Relaxed surfaces of V3TaB6 (Amm2)

Miller indices refer to the conventional cell with roughly a = 3.0 Å, b = 3.1 Å, c = 18.6 Å. A slab's termination, or an adsorbate's site, needn't be the most stable one. Unless it was free, the lattice is the bulk crystal's, which may come from another functional.

A (113) slab (36 B, 6 Ta and 18 V atoms), relaxed in r2SCAN with the first 20 atoms held:
60
Lattice="4.3337 0 0 0.9706 9.8184 0 0 0 26.0858" pbc="T T F"
B 3.438 1.147 11.537
V 1.271 1.74 11.745
B 3.363 8.108 11.683
B 2.317 5.171 11.801
V 1.196 8.905 11.962
Ta 4.484 6.044 12.107
V 3.438 3.311 12.296
B 3.363 9.727 12.251
B 2.317 6.921 12.414
B 1.271 3.908 12.505
B 1.347 0.43 13.581
B 1.271 7.392 13.727
V 3.513 1.024 13.789
B 4.559 4.454 13.844
V 3.438 8.189 14.006
Ta 2.392 5.328 14.15
V 1.347 2.595 14.34
B 1.271 9.011 14.294
B 3.513 3.191 14.549
B 4.559 6.205 14.458
B 3.334 2.618 7.58
B 3.259 9.54 7.644
B 2.17 6.627 7.676
V 1.118 3.165 7.839
V 0.077 0.542 8.032
B 2.243 1.34 8.008
Ta 4.3 7.516 8.028
B 2.124 8.337 7.954
B 1.105 5.396 8.245
V 3.271 4.719 8.263
B 1.224 1.826 9.522
B 1.141 8.816 9.592
B 4.41 5.898 9.713
V 3.374 2.458 9.761
V 3.288 9.621 9.957
Ta 2.235 6.771 10.051
B 0.162 0.602 10.222
V 1.189 4.026 10.231
B 4.4 7.639 10.322
B 3.363 4.648 10.463
B 4.552 9.517 15.602
V 1.423 0.32 15.836
B 3.501 6.663 15.777
B 2.47 3.747 15.926
V 1.355 7.472 16.002
Ta 4.629 4.607 16.211
B 3.504 8.294 16.345
V 3.589 1.876 16.353
B 1.409 2.499 16.589
B 2.445 5.476 16.55
B 2.487 8.786 17.783
V 4.649 9.445 17.79
V 3.604 6.726 17.953
B 1.427 5.938 18.089
Ta 2.533 3.855 18.227
V 1.498 1.17 18.273
B 0.378 3.03 18.304
B 1.375 7.598 18.277
B 3.632 1.71 18.572
B 4.662 4.736 18.588

A (111) slab (30 B, 5 Ta and 15 V atoms), relaxed in r2SCAN with the first 17 atoms held:
50
Lattice="4.3337 0 0 -1.121 9.3286 0 0 0 25.2259" pbc="T T F"
B 1.196 2.715 10.984
V 3.363 3.34 11.057
V 1.196 4.993 11.25
B 3.363 5.621 11.323
V 2.317 0.798 11.85
B -0.971 9.288 11.752
B 0.15 1.664 11.951
B 2.317 6.448 12.51
Ta 0.15 7.367 12.617
B 2.317 8.29 12.725
B 3.438 2.464 13.135
V 1.271 3.088 13.208
V 3.438 4.742 13.401
B 1.271 5.369 13.474
B 1.271 9.037 13.903
V 0.226 0.547 14.001
B 2.392 1.412 14.102
B 0.033 0.504 7.49
V 2.16 1.271 7.781
B 0.047 2.12 7.754
B 2.128 8.674 8.001
B 2.175 6.96 8.168
Ta -0.022 7.91 8.325
B 3.283 3.008 8.723
V 1.121 3.574 8.994
B 1.104 5.884 9.004
V 3.27 5.25 9.149
B 2.267 0.191 9.601
V 0.082 1.048 9.772
B 2.266 1.909 9.827
B 0.077 6.688 10.326
Ta 2.236 7.612 10.455
B 0.064 8.52 10.538
B 0.231 6.217 14.691
Ta 2.392 7.12 14.778
B 0.211 8.041 14.918
B 1.323 2.185 15.25
V 3.514 2.876 15.308
V 1.346 4.474 15.517
B 3.499 5.15 15.613
V 2.486 0.304 16.098
B -0.812 8.775 16.244
B 0.302 1.145 16.344
Ta 0.3 6.825 16.912
B 2.476 6.033 17.145
B 2.428 7.767 17.072
B 3.541 2.04 17.347
V 1.433 2.668 17.349
V 3.591 4.204 17.549
B 1.38 4.821 17.731

A (017) slab (36 B, 6 Ta and 18 V atoms), relaxed in r2SCAN with the first 20 atoms held:
60
Lattice="3.0107 0 0 0 14.3134 0 0 0 25.7857" pbc="T T F"
B 0 9.158 11.486
B 0 0.906 11.572
B 1.505 4.961 11.612
V 0 13.021 11.753
V 1.505 2.658 11.917
Ta 0 6.75 11.913
V 1.505 10.755 12.013
B 1.505 8.537 12.217
B 1.505 0.302 12.282
B 0 4.392 12.282
B 0 11.534 13.503
B 0 3.282 13.59
B 1.505 7.337 13.63
V 0 1.083 13.771
V 1.505 5.034 13.934
Ta 0 9.126 13.931
V 1.505 13.131 14.031
B 1.505 10.913 14.234
B 1.505 2.678 14.3
B 0 6.768 14.3
B 0 4.403 7.503
B 1.505 0.195 7.579
B 0 10.62 7.625
B 1.505 3.748 7.758
Ta 0 1.944 7.902
V 0 8.404 7.938
V 1.505 5.987 8.022
V 1.505 12.258 8.04
B 0 13.898 7.981
B 1.505 9.995 8.055
B 0 6.763 9.465
B 0 12.902 9.543
B 1.505 2.567 9.581
V 0 10.713 9.814
V 1.505 0.295 9.91
Ta 0 4.339 9.886
V 1.505 8.401 9.945
B 0 1.99 10.231
B 1.505 6.148 10.189
B 1.505 12.29 10.266
B 0 5.652 15.593
B 1.505 9.717 15.647
B 0 13.895 15.566
V 0 3.434 15.833
V 1.505 7.408 15.894
V 1.505 1.155 16.033
Ta 0 11.5 15.974
B 1.505 5.063 16.302
B 0 9.121 16.328
B 1.505 13.282 16.262
V 0 5.847 17.736
B 0 1.917 17.771
B 0 8.071 17.846
V 1.505 9.772 17.83
V 1.505 3.502 17.878
Ta 0 13.844 17.958
B 1.505 12.034 18.101
B 1.505 7.421 18.19
B 1.505 1.32 18.269
B 0 11.383 18.346

A (110) slab (60 B, 10 Ta and 30 V atoms), relaxed in r2SCAN:
100
Lattice="4.3337 0 0 0 18.5311 0 0 0 24.6449" pbc="T T F"
B 2.142 9.761 7.403
B 2.151 11.481 7.436
B 4.299 3.304 7.487
Ta 0.019 10.618 7.528
B 4.279 17.992 7.476
V 2.188 3.944 7.59
V 0.015 5.489 7.621
B 2.119 6.112 7.557
B 4.287 16.353 7.562
V 2.186 17.173 7.68
B 1.074 0.451 8.262
B 1.07 2.24 8.298
B 3.224 8.799 8.315
B 3.217 12.506 8.353
B 1.046 15.361 8.425
Ta 3.226 1.343 8.454
B 3.213 7.108 8.458
V 1.063 7.966 8.593
V 1.049 13.093 8.59
V 3.206 14.778 8.641
B 2.078 3.195 9.608
V 4.268 3.886 9.641
B 4.239 9.691 9.594
Ta 2.087 10.605 9.643
B 4.245 11.528 9.607
B 2.058 18.076 9.597
V 2.094 5.503 9.678
B 4.24 6.198 9.66
B 2.06 16.337 9.65
V 4.252 17.217 9.683
B 3.147 0.428 10.642
Ta 0.974 1.341 10.641
B 3.148 2.254 10.649
B 0.979 7.101 10.714
V 3.148 7.966 10.709
B 0.977 8.811 10.689
B 0.967 12.467 10.707
V 3.139 13.12 10.701
V 0.959 14.771 10.716
B 3.124 15.431 10.725
B 4.182 3.215 11.777
V 2.023 3.868 11.781
V 4.192 5.507 11.795
B 2.018 6.165 11.8
B 2.012 9.689 11.81
Ta 4.183 10.601 11.801
B 2.013 11.517 11.811
B 4.172 16.363 11.796
V 2.016 17.234 11.773
B 4.175 18.077 11.773
B 0.9 0.424 12.835
Ta 3.062 1.335 12.844
B 0.899 2.252 12.834
B 3.074 7.097 12.848
V 3.054 14.773 12.85
B 0.894 15.431 12.845
V 0.896 7.968 12.872
B 3.07 8.811 12.872
B 3.064 12.48 12.868
V 0.889 13.133 12.864
B 1.945 3.201 13.938
V 4.106 3.854 13.944
V 1.953 5.505 13.929
B 4.122 6.166 13.92
B 1.933 16.367 13.931
V 4.098 17.232 13.936
B 4.099 9.694 14.003
Ta 1.938 10.606 14.004
B 4.098 11.519 13.996
B 1.935 18.077 13.956
Ta 0.825 1.34 15.001
B 3 2.262 15.037
B 0.852 7.072 14.995
V 2.994 7.952 14.962
B 0.854 8.811 15.047
B 0.834 12.461 15.037
V 2.978 13.152 15.003
V 0.818 14.769 14.967
B 3.005 15.464 14.985
B 3.007 0.425 15.051
V 4.04 5.512 16.004
V 1.863 3.827 16.055
V 1.849 17.231 16.052
B 1.866 6.096 16.22
Ta 4.02 10.608 16.19
B 4.032 16.373 16.187
B 4.029 3.24 16.292
B 1.842 11.506 16.347
B 4.022 18.064 16.329
B 1.838 9.716 16.383
V 0.726 7.908 16.964
V 2.897 14.755 17.024
Ta 2.893 1.352 17.117
B 2.959 7.087 17.082
V 0.724 13.21 17.055
B 0.793 15.377 17.088
B 0.77 0.495 17.242
B 0.761 2.216 17.209
B 2.967 8.727 17.169
B 2.947 12.57 17.158
